Relaxed surfaces of Hf3Os3GeSb2 (P-62m)

Miller indices refer to the conventional cell with roughly a = 6.8 Å, c = 4.0 Å. A slab's termination, or an adsorbate's site, needn't be the most stable one. Unless it was free, the lattice is the bulk crystal's, which may come from another functional.

A (11-21) slab (4 Ge, 12 Hf, 12 Os and 8 Sb atoms), relaxed in RPBE with the first 18 atoms held:
36
Lattice="7.9791 0 0 -0.8565 7.933 0 0 0 24.2687" pbc="T T F"
Sb 3.133 0.527 10.125
Sb 0.188 3.172 10.125
Hf 5.929 1.319 10.373
Hf 0.675 6.036 10.373
Os 5.913 4.5 10.741
Os 3.84 6.362 10.741
Hf 2.983 3.323 10.941
Ge 6.266 6.979 11.438
Os 0.879 0.979 11.518
Sb 5.222 2.854 12.75
Sb 2.277 5.498 12.75
Hf 3.62 0.429 12.999
Hf 0.038 3.646 12.999
Os 6.785 0.755 13.366
Os 0.022 6.827 13.366
Hf 5.072 5.649 13.566
Ge 1.232 1.372 14.063
Os 2.968 3.305 14.144
Sb 6.077 0.921 7.135
Sb 0.263 6.141 7.135
Hf 6.718 3.747 7.927
Hf 3.005 7.082 7.927
Hf 0.811 0.903 8.457
Os 4.17 2.442 8.548
Os 1.981 4.408 8.548
Ge 4.409 4.91 8.549
Os 6.11 6.805 8.946
Hf 5.462 2.323 15.561
Hf 1.724 5.68 15.561
Os 2.718 0.743 15.764
Os 0.447 2.782 15.764
Hf 6.947 7.738 15.806
Os 4.421 4.924 16.086
Sb 6.991 4.828 16.447
Sb 4.049 7.469 16.447
Ge 2.784 3.1 16.718

A (11-21) slab (4 Ge, 12 Hf, 12 Os and 8 Sb atoms), relaxed in RPBE with the first 18 atoms held:
36
Lattice="7.9791 0 0 -0.8565 7.933 0 0 0 24.2687" pbc="T T F"
Sb 6.077 0.921 5.885
Sb 0.263 6.141 5.885
Hf 6.718 3.747 6.677
Hf 3.005 7.082 6.677
Hf 0.811 0.903 7.207
Os 4.17 2.442 7.298
Os 1.981 4.408 7.298
Ge 4.409 4.91 7.299
Os 6.11 6.805 7.696
Sb 3.133 0.527 8.875
Sb 0.188 3.172 8.875
Hf 5.929 1.319 9.123
Hf 0.675 6.036 9.123
Os 5.913 4.5 9.491
Os 3.84 6.362 9.491
Hf 2.983 3.323 9.691
Ge 6.266 6.979 10.188
Os 0.879 0.979 10.268
Sb 5.286 2.966 11.502
Sb 2.381 5.574 11.502
Hf 4.026 0.4 11.955
Hf -0.034 4.046 11.955
Os 6.798 0.783 12.284
Os 0.049 6.843 12.284
Ge 1.539 1.714 12.4
Hf 5.19 5.78 12.632
Os 3.161 3.521 12.962
Hf 5.665 2.608 14.304
Hf 1.984 5.912 14.304
Os 2.726 0.85 14.368
Os 0.553 2.802 14.368
Hf 0.079 0.088 14.617
Sb 7.257 5.048 15.062
Os 4.556 5.074 15.092
Sb 4.24 7.757 15.062
Ge 2.872 3.199 15.473

A (11-21) slab with O added as an adsorbate (4 Ge, 12 Hf, 1 O, 12 Os and 8 Sb atoms), relaxed in RPBE with the first 18 atoms held:
37
Lattice="7.9791 0 0 -0.8565 7.933 0 0 0 24.2687" pbc="T T F"
Sb 6.077 0.921 5.885
Sb 0.263 6.141 5.885
Hf 6.718 3.747 6.677
Hf 3.005 7.082 6.677
Hf 0.811 0.903 7.207
Os 4.17 2.442 7.298
Os 1.981 4.408 7.298
Ge 4.409 4.91 7.299
Os 6.11 6.805 7.696
Sb 3.133 0.527 8.875
Sb 0.188 3.172 8.875
Hf 5.929 1.319 9.123
Hf 0.675 6.036 9.123
Os 5.913 4.5 9.491
Os 3.84 6.362 9.491
Hf 2.983 3.323 9.691
Ge 6.266 6.979 10.188
Os 0.879 0.979 10.268
Sb 5.291 2.934 11.535
Sb 2.364 5.595 11.478
Hf 3.803 0.461 11.909
Hf -0.04 4.145 11.945
Os 6.702 0.668 12.249
Os 0.041 6.877 12.302
Ge 1.299 1.73 12.483
Hf 5.127 5.767 12.552
Os 3.062 3.487 12.907
Hf 1.965 5.789 14.284
Os 2.662 0.912 14.355
Hf 5.771 2.653 14.368
Os 0.682 3.098 14.461
Hf 0.058 0.306 14.724
Sb 4.189 7.713 14.758
Os 4.545 5.043 15.034
Sb 7.202 5.303 14.952
Ge 3.02 3.162 15.501
O 7.258 1.977 15.648

A (11-21) slab with O added as an adsorbate (4 Ge, 12 Hf, 1 O, 12 Os and 8 Sb atoms), relaxed in RPBE with the first 18 atoms held:
37
Lattice="7.9791 0 0 -0.8565 7.933 0 0 0 24.2687" pbc="T T F"
Ge 2.784 3.1 6.301
Sb 6.991 4.828 6.572
Sb 4.049 7.469 6.572
Os 4.421 4.924 6.933
Hf 6.947 7.738 7.213
Os 2.718 0.743 7.255
Os 0.447 2.782 7.255
Hf 5.462 2.323 7.457
Hf 1.724 5.68 7.457
Os 2.968 3.305 8.875
Ge 1.232 1.372 8.956
Hf 5.072 5.649 9.452
Os 6.785 0.755 9.652
Os 0.022 6.827 9.652
Hf 3.62 0.429 10.02
Hf 0.038 3.646 10.02
Sb 5.222 2.854 10.268
Sb 2.277 5.498 10.268
Os 0.868 0.968 11.522
Ge 6.205 6.978 11.584
Hf 3.235 3.595 12.284
Os 5.948 4.535 12.454
Os 3.798 6.337 12.558
Sb 3.18 0.7 12.791
Hf 6.05 1.387 12.835
Sb 0.343 3.264 12.779
Hf 0.682 6.169 12.79
Os 6.2 6.928 14.115
Os 4.272 2.485 14.573
Os 2.136 4.652 14.592
Ge 4.66 4.952 14.777
Hf 1.364 1.577 14.891
Hf 3.247 7.294 15.048
Hf 7.246 3.963 15.24
Sb 6.329 1.119 15.902
Sb 0.396 6.635 15.881
O 1.106 3.297 15.974

A (11-21) slab (4 Ge, 12 Hf, 12 Os and 8 Sb atoms), relaxed in RPBE with the first 18 atoms held:
36
Lattice="7.9791 0 0 -0.8565 7.933 0 0 0 24.2687" pbc="T T F"
Ge 2.784 3.1 6.301
Sb 6.991 4.828 6.572
Sb 4.049 7.469 6.572
Os 4.421 4.924 6.933
Hf 6.947 7.738 7.213
Os 2.718 0.743 7.255
Os 0.447 2.782 7.255
Hf 5.462 2.323 7.457
Hf 1.724 5.68 7.457
Os 2.968 3.305 8.875
Ge 1.232 1.372 8.956
Hf 5.072 5.649 9.452
Os 6.785 0.755 9.652
Os 0.022 6.827 9.652
Hf 3.62 0.429 10.02
Hf 0.038 3.646 10.02
Sb 5.222 2.854 10.268
Sb 2.277 5.498 10.268
Os 0.839 0.934 11.529
Ge 6.219 6.93 11.606
Hf 3.205 3.567 12.276
Os 5.918 4.497 12.552
Os 3.835 6.363 12.553
Sb 3.178 0.674 12.759
Sb 0.332 3.232 12.758
Hf 6.041 1.354 12.855
Hf 0.694 6.151 12.856
Os 6.187 6.892 14.181
Os 4.173 2.443 14.586
Os 1.981 4.412 14.588
Hf 1.167 1.3 14.697
Ge 4.453 4.96 14.812
Hf 7.019 3.976 15.084
Hf 3.199 7.406 15.086
Sb 6.352 1.134 15.93
Sb 0.445 6.436 15.93
